Relaxed structures: Fm-3m CeO2(111) on P63/mmc WSe2(0001)

3 cells of CeO2(111) on 4 of WSe2(0001), with [11-2] along [11-20]; the film is strained by −0.6% and −0.6% in the plane and +0.9% along its normal. The learned potential PET-MAD placed the film on the substrate, for up to three pairs of terminations. DFT then relaxed up to 6 Å on each side of the interface, with the rest of the substrate held and the rest of the film rigid, and the same atoms of each slab alone.

The strained slab of Fm-3m CeO2(111) alone (18 Ce and 36 O atoms), relaxed in r2SCAN+rVV10:
54
Lattice="6.5986 0 0 -3.2993 5.7146 0 0 0 30.72" pbc="T T F"
O 2.056 1.2 6.716
O -1.243 3.104 6.716
O 2.056 5.009 6.716
Ce 4.256 1.2 7.49
Ce 0.957 3.105 7.49
Ce -2.342 5.01 7.49
O -0.143 1.2 8.288
O 3.156 3.104 8.288
O -0.143 5.009 8.288
O 4.256 1.2 9.818
O 0.957 3.105 9.818
O -2.342 5.01 9.818
Ce -0.143 1.2 10.622
Ce 3.156 3.105 10.622
Ce -0.143 5.01 10.622
O 2.057 1.2 11.414
O -1.243 3.105 11.414
O 2.057 5.01 11.414
O -0.143 1.2 12.986
O 3.156 3.105 12.986
O -0.143 5.01 12.986
Ce 2.056 1.2 13.779
Ce -1.243 3.105 13.779
Ce 2.056 5.01 13.779
O 4.255 1.2 14.571
O 0.956 3.105 14.571
O -2.343 5.009 14.571
O 2.057 1.2 16.146
O -1.243 3.105 16.146
O 2.057 5.01 16.146
Ce 4.256 1.2 16.939
Ce 0.957 3.105 16.939
Ce -2.343 5.01 16.939
O -0.144 1.2 17.731
O 3.156 3.105 17.731
O -0.144 5.009 17.731
O 4.255 1.199 19.298
O 0.955 3.104 19.298
O -2.344 5.009 19.298
Ce -0.147 1.202 20.082
Ce 3.152 3.107 20.082
Ce -0.147 5.011 20.082
O 2.054 1.199 20.887
O -1.245 3.104 20.887
O 2.054 5.009 20.887
O -0.145 1.2 22.422
O 3.155 3.104 22.422
O -0.145 5.009 22.422
Ce 2.054 1.199 23.227
Ce -1.245 3.104 23.227
Ce 2.054 5.009 23.227
O 4.253 1.201 23.997
O 0.954 3.106 23.997
O -2.345 5.011 23.997
